Relaxed structures: Pnma CaZrO3(100) on F-43m GaN(110)

1 cell of CaZrO3(100) on 3 of GaN(110), with [001] along [1-1-2]; the film is strained by −1.2% and −2.6% in the plane and +1.3% along its normal. The learned potential PET-MAD placed the film on the substrate, for up to three pairs of terminations. DFT then relaxed up to 6 Å on each side of the interface, with the rest of the substrate held and the rest of the film rigid, and the same atoms of each slab alone.

The strained slab of Pnma CaZrO3(100) alone (14 Ca, 42 O and 14 Zr atoms), relaxed in r2SCAN+rVV10:
70
Lattice="3.1795 4.4965 0 -6.359 4.4965 0 0 0 33.6" pbc="T T F"
O 0.15 2.999 7.245
O -2.896 5.153 7.245
O -3.349 8.027 7.537
O 0.046 6.083 7.591
Ca -5.142 5.492 7.748
Zr 1.194 4.43 8.015
Zr -1.896 6.614 8.014
Ca -1.889 3.345 8.258
O -0.571 1.098 9.28
O -4.449 3.84 9.28
O 0.477 3.918 9.832
O -2.139 5.768 9.832
O -2.182 2.933 10.668
Ca -3.353 8.021 10.662
Zr -0.254 2.27 10.944
Zr -3.449 4.529 10.943
O -4.642 6.199 11.183
Ca -0.294 5.604 11.312
O -0.816 0.676 12.154
O -4.763 3.468 12.154
O 0.007 3.439 12.712
O -2.434 5.166 12.712
Ca -5.058 5.606 13.545
O 0.118 6.183 13.616
Zr 1.344 4.547 13.879
Zr -1.836 6.795 13.88
O -3.79 7.406 14.144
Ca -1.793 3.489 14.214
O -0.498 1.156 15.05
O -4.416 3.927 15.047
O 0.352 3.928 15.63
O -2.089 5.655 15.63
O -2.199 2.91 16.537
Ca -3.383 7.985 16.465
Zr -0.245 2.299 16.798
Zr -3.426 4.547 16.799
Ca -0.29 5.606 17.132
O -4.651 6.183 17.062
O -0.843 0.67 17.968
O -4.765 3.442 17.968
O 0.007 3.439 18.55
O -2.434 5.166 18.55
Ca -5.058 5.606 19.384
O 0.118 6.183 19.455
Zr 1.344 4.547 19.717
Zr -1.836 6.795 19.719
O -3.79 7.406 19.982
Ca -1.793 3.489 20.053
O -0.498 1.156 20.888
O -4.416 3.927 20.886
O 0.324 3.918 21.434
O -2.091 5.623 21.431
Ca -3.378 7.992 22.287
O -2.204 2.901 22.402
Zr -0.234 2.332 22.655
Zr -3.399 4.567 22.657
Ca -0.314 5.58 22.908
O -4.666 6.163 22.941
O 2.201 5.178 23.758
O -1.527 7.81 23.754
O 0.078 3.506 24.314
O -2.39 5.252 24.31
Ca -4.956 5.767 25.352
Zr 1.493 4.676 25.579
Zr -1.764 6.979 25.577
Ca -1.702 3.615 25.849
O -3.707 7.519 25.998
O -0.331 5.553 26.091
O -0.641 1.613 26.348
O -3.943 3.949 26.342
